Relaxed surfaces of Ga8As7P (F-43m)

Miller indices refer to the conventional cell with roughly a = 11.4 Å. A slab's termination, or an adsorbate's site, needn't be the most stable one. Unless it was free, the lattice is the bulk crystal's, which may come from another functional.

A (110) slab (21 As, 24 Ga and 3 P atoms), relaxed in r2SCAN with the first 16 atoms held:
48
Lattice="7.9749 0 0 0 11.2782 0 0 0 23.9452" pbc="T T F"
As 1.993 2.82 10.993
As 5.982 2.82 10.993
Ga 3.987 4.228 10.996
Ga 0 4.255 11.031
As 1.995 8.459 10.995
As 5.98 8.459 10.995
Ga 0 9.867 10.992
Ga 3.987 9.894 10.957
As 0 0 12.988
Ga 1.996 1.411 12.988
Ga 5.979 1.411 12.988
P 0 5.639 12.988
As 3.987 5.641 12.988
Ga 1.957 7.023 12.988
Ga 6.018 7.023 12.988
As 3.987 11.277 12.988
As 2.003 2.628 6.777
As 5.972 2.628 6.777
As 2.019 8.351 6.779
As 5.956 8.351 6.779
Ga 3.987 3.837 7.433
Ga 0 9.498 7.436
Ga 0 3.804 7.461
Ga 3.987 9.563 7.497
Ga 2.035 1.422 8.94
Ga 5.939 1.422 8.94
Ga 1.994 7.103 8.917
Ga 5.981 7.103 8.917
As 0 0.038 9.013
P 3.987 0.042 9.039
As 0 5.67 9.006
As 3.987 5.673 8.999
As 1.988 2.866 14.972
As 5.987 2.866 14.972
Ga 0 4.312 15.001
As 1.989 8.479 14.979
As 5.986 8.479 14.979
Ga 3.987 9.905 15.05
Ga 3.987 4.281 15.059
Ga 0 9.911 15.06
Ga 2.012 1.012 16.523
Ga 5.962 1.012 16.523
Ga 1.995 6.663 16.567
Ga 5.98 6.663 16.567
P 3.987 11.165 17.061
As 0 5.459 17.196
As 3.987 5.472 17.232
As 0 11.119 17.22

A (110) slab (21 As, 24 Ga and 3 P atoms), relaxed in r2SCAN:
48
Lattice="7.9749 0 0 0 11.2782 0 0 0 25.9043" pbc="T T F"
As 2.03 8.384 6.736
As 5.945 8.384 6.736
Ga 0 9.434 7.378
Ga 3.987 9.532 7.468
As 0 5.543 8.697
As 3.987 5.535 8.664
Ga 1.998 6.951 8.835
Ga 5.976 6.951 8.835
As 0 0.084 8.9
P 3.987 0.066 9.014
Ga 2.029 1.267 9.443
Ga 5.946 1.267 9.443
Ga 3.987 4.504 10.828
Ga 0 4.537 10.879
As 1.987 8.467 10.873
As 5.988 8.467 10.873
As 1.993 3.041 11.015
As 5.982 3.041 11.015
Ga 0 9.873 10.994
Ga 3.987 9.861 11.011
As 0 0.088 12.952
As 3.987 0.087 12.952
Ga 1.995 1.52 12.952
Ga 5.979 1.52 12.952
P 0 5.755 12.952
As 3.987 5.756 12.952
Ga 1.95 7.143 12.952
Ga 6.025 7.143 12.952
As 1.993 3.041 14.89
As 5.982 3.041 14.89
Ga 0 9.873 14.91
Ga 3.987 9.861 14.894
Ga 0 4.537 15.025
As 1.987 8.467 15.031
As 5.988 8.467 15.031
Ga 3.987 4.504 15.076
Ga 2.029 1.267 16.461
Ga 5.946 1.267 16.461
P 3.987 0.066 16.89
As 0 0.084 17.005
Ga 1.998 6.951 17.069
Ga 5.976 6.951 17.069
As 0 5.543 17.208
As 3.987 5.535 17.24
Ga 3.987 9.532 18.436
Ga 0 9.434 18.526
As 2.03 8.384 19.168
As 5.945 8.384 19.168

A (100) slab (14 As, 16 Ga and 2 P atoms), relaxed in r2SCAN with the first 12 atoms held:
32
Lattice="7.9749 0 0 0 7.9749 0 0 0 25.2457" pbc="T T F"
As 1.995 1.993 11.201
As 5.98 1.993 11.201
As 1.995 5.982 11.201
As 5.98 5.982 11.201
Ga 1.957 0 12.637
Ga 6.018 0 12.637
Ga 1.991 3.987 12.609
Ga 5.984 3.987 12.609
P 0 0 14.021
As 3.987 0 14.019
As 0 3.987 14.022
As 3.987 3.987 14.021
Ga 5.989 0 8.065
Ga 2.021 3.987 8.141
As 0.29 0 8.233
As 3.711 0 8.226
As 7.713 3.987 8.209
P 4.201 3.987 8.376
Ga -0.001 1.997 9.752
Ga 3.989 2 9.763
Ga -0.001 5.977 9.752
Ga 3.989 5.975 9.763
Ga 7.974 1.943 15.416
Ga 7.974 6.032 15.416
Ga 3.99 1.991 15.46
Ga 3.99 5.984 15.46
As 5.995 1.705 16.966
As 1.978 2.272 16.956
As 1.978 5.703 16.956
As 5.995 6.27 16.966
Ga 1.999 0 17.141
Ga 6.026 3.987 17.086

A (331) slab (28 As, 32 Ga and 4 P atoms), relaxed in r2SCAN with the first 32 atoms held:
64
Lattice="7.9749 0 0 3.9874 17.3809 0 0 0 23.3207" pbc="T T F"
Ga 1.991 7.777 9.557
Ga 5.984 7.777 9.557
Ga 3.987 16.465 9.56
Ga 7.975 16.5 9.587
As 3.987 6.403 9.881
As 7.975 6.402 9.882
As 5.982 15.094 9.88
As 9.968 15.094 9.88
Ga 3.987 10.994 10.81
Ga 7.975 10.975 10.85
Ga 2.03 2.262 10.857
Ga 5.945 2.262 10.857
P 3.987 0.915 11.175
As 7.975 0.916 11.175
As 5.98 9.605 11.176
As 9.97 9.605 11.176
Ga 3.987 5.488 12.148
Ga 5.979 14.181 12.145
Ga 9.971 14.181 12.145
Ga 7.975 5.522 12.175
As 1.993 4.116 12.468
As 5.982 4.116 12.468
As 3.987 12.806 12.469
As 7.975 12.807 12.469
Ga 3.987 0.017 13.397
Ga 6.018 8.665 13.445
Ga 9.932 8.665 13.445
Ga 3.987 17.379 13.437
As 3.987 7.32 13.762
P 7.975 7.318 13.762
As 5.982 16.009 13.763
As 9.968 16.009 13.763
As 2.026 8.394 7.099
As 5.952 8.394 7.099
As 3.989 17.008 7.08
As 7.976 17.015 7.108
Ga 1.991 0.922 7.35
Ga 5.987 0.922 7.35
Ga 7.976 9.631 7.374
Ga 3.989 9.729 7.433
As 2.006 3.114 8.397
As 5.974 3.114 8.397
As 7.977 11.833 8.389
P 3.989 11.849 8.458
Ga 3.99 4.435 8.586
Ga 7.977 4.398 8.638
Ga 5.949 13.096 8.622
Ga 10.004 13.096 8.622
Ga 1.993 2.985 14.81
Ga 5.987 2.985 14.81
Ga 3.99 11.648 14.81
Ga 7.977 11.658 14.817
As 3.99 1.644 15.183
As 7.978 1.642 15.203
As 5.99 10.314 15.21
As 9.965 10.313 15.211
Ga 7.977 5.828 15.6
Ga 5.961 14.422 15.638
Ga 9.992 14.422 15.638
Ga 3.989 5.77 15.655
P 3.989 13.479 16.373
As 1.972 4.829 16.518
As 6.006 4.829 16.518
As 7.977 13.482 16.546

A (311) slab (28 As, 32 Ga and 4 P atoms), relaxed in r2SCAN with the first 24 atoms held:
64
Lattice="7.9749 0 0 -3.9874 13.2249 0 0 0 26.2697" pbc="T T F"
Ga 0 4.806 10.796
Ga 3.987 4.787 10.757
Ga -2.03 11.41 10.819
Ga 2.03 11.41 10.819
As 1.995 4.209 12.072
As 5.98 4.209 12.072
As 0 10.821 12.07
P 3.987 10.82 12.071
Ga 1.991 1.804 12.495
Ga 5.984 1.804 12.495
Ga 0 8.417 12.499
Ga 3.987 8.46 12.488
As 0 1.202 13.773
As 3.987 1.202 13.771
As -1.995 7.814 13.771
As 1.995 7.814 13.771
Ga 1.957 5.399 14.22
Ga 6.018 5.399 14.22
Ga 0 12.02 14.197
Ga 3.987 12.001 14.158
P 0 4.809 15.472
As 3.987 4.81 15.47
As -1.995 11.422 15.472
As 1.995 11.422 15.472
As 4.698 0.098 6.794
As 7.218 0.103 6.756
As 2.717 6.621 6.789
As 5.231 6.643 6.768
Ga 2.159 4.532 7.807
Ga 5.826 4.574 7.811
Ga 0.115 11.229 7.793
Ga 3.859 11.247 7.755
As -2.013 10.275 8.545
As -0.002 3.635 8.553
P 4.003 3.448 8.735
As 2.005 10.054 8.699
Ga -2.085 7.742 8.935
Ga -0.085 1.128 8.951
Ga 4.072 1.061 9.035
Ga 2.074 7.602 9.014
As 1.969 0.595 10.247
As -0.027 7.21 10.236
As 6.012 0.603 10.409
As 4.014 7.223 10.402
Ga 3.965 2.387 15.895
Ga 0.031 2.478 15.904
Ga -1.967 9.036 15.919
Ga 1.963 8.997 15.892
As 6.009 1.811 17.135
As 3.999 8.407 17.143
As 1.972 1.738 17.176
As -0.023 8.317 17.175
Ga 0.006 5.84 17.664
Ga 3.973 6.017 17.729
Ga -1.962 12.5 17.723
Ga 1.981 12.649 17.73
Ga 0.738 10.027 18.727
Ga 2.743 3.385 18.785
Ga 5.22 3.409 18.797
Ga 3.217 10.041 18.779
P 0.002 12.163 18.968
As 1.955 5.593 19.105
As 6.014 5.614 19.089
As 4.019 12.237 19.121
